Relaxed structures from a DFT study of the aqueous cleavage of the Si-C bond of Si(OH)3-CH3 (a cluster model of a low-k organosilicate) by HF2⁻; 3 further explicit waters

They can include metastable forms and fragments. Learned potentials proposed many of the starting structures.

The reactants' complex (1 C, 2 F, 13 H, 6 O and 1 Si atoms, charge -1, singlet), relaxed in B3LYP-D4 in a continuum of water:
23
pbc="F F F"
O -1.528 0.26 -0.588
Si -0.623 1.19 0.427
O -0.195 2.547 -0.399
O 0.715 0.324 0.89
C -1.53 1.687 1.953
F 1.155 -2.342 -1.991
F 2.134 -0.401 -1.202
O -1.114 -2.424 -0.422
O 0.048 -2.08 2.094
O 1.43 1.834 -2.482
H -1.43 -0.727 -0.527
H 0.355 2.393 -1.209
H 1.311 0.028 0.151
H -2.446 2.243 1.697
H -1.822 0.797 2.534
H -0.906 2.329 2.595
H 1.611 -1.46 -1.642
H -0.335 -2.491 -1.014
H -0.728 -2.453 0.485
H 0.384 -1.214 1.762
H 0.841 -2.608 2.274
H 0.936 1.596 -3.281
H 1.737 0.973 -2.105

The products' complex (1 C, 2 F, 13 H, 6 O and 1 Si atoms, charge -1, singlet), relaxed in B3LYP-D4 in a continuum of water:
23
pbc="F F F"
O 1.412 2.176 1.268
Si 0.035 1.455 0.794
O -0.231 0.007 1.463
O -0.076 1.442 -0.825
C -3.579 -0.096 0.197
F -1.102 2.438 1.39
F 0.267 -2.025 0.071
O -0.771 -0.856 -1.99
O 2.776 -1.554 -0.385
O 3.59 0.924 0.362
H 2.256 1.751 0.944
H -0.04 -0.835 0.93
H -0.401 0.621 -1.294
H -4.635 -0.268 -0.059
H -3.147 0.639 -0.496
H -3.505 0.285 1.225
H -3.021 -1.04 0.118
H -0.413 -1.412 -1.24
H -1.73 -0.992 -1.971
H 1.818 -1.768 -0.198
H 3.286 -2.248 0.059
H 3.916 1.34 -0.451
H 3.296 0.015 0.087

An intermediate (1 C, 2 F, 13 H, 6 O and 1 Si atoms, charge -1, singlet), relaxed in B3LYP-D4 in a continuum of water:
23
pbc="F F F"
O -1.396 0.216 -0.157
Si -0.302 -0.589 0.852
O 0.101 1 1.655
O 1.331 -0.652 0.421
C -0.94 -1.374 2.425
F -0.568 -2.086 -0.082
F 1.244 2.797 0.649
O -0.346 2.39 -1.559
O 0.097 -1.818 -2.79
O 1.631 0.502 -2.216
H -0.825 1.657 -1.107
H -0.646 1.385 2.136
H 1.573 -1.501 0.024
H -0.112 -1.902 2.927
H -1.333 -0.632 3.137
H -1.726 -2.116 2.219
H 0.721 1.947 1.115
H 0.23 2.738 -0.846
H 0.961 1.222 -2.159
H -1.841 -0.372 -0.785
H -0.181 -2.008 -1.872
H 1.694 0.196 -1.288
H 0.634 -1 -2.698

An intermediate (1 C, 2 F, 13 H, 6 O and 1 Si atoms, charge -1, singlet), relaxed in B3LYP-D4 in a continuum of water:
23
pbc="F F F"
O -0.877 -1.75 -0.862
Si -1.59 -0.297 -1.233
O -2.7 0.351 -0.147
O -0.309 0.681 -0.07
C -0.931 0.705 -2.665
F -2.833 -1.077 -2.124
F 2.204 0.474 -0.244
O 2.399 0.933 2.317
O -0.25 0.314 2.604
O 1.636 -2.013 0.266
H -0.013 -1.77 -0.391
H -3.606 0.069 -0.337
H -0.418 0.55 0.91
H 0.162 0.825 -2.613
H -1.187 0.246 -3.631
H -1.371 1.716 -2.644
H 0.688 0.617 -0.234
H 3.013 0.279 2.685
H 2.404 0.772 1.332
H 0.715 0.541 2.636
H -0.692 1 3.127
H 1.945 -1.083 0.085
H 1.61 -2.082 1.232
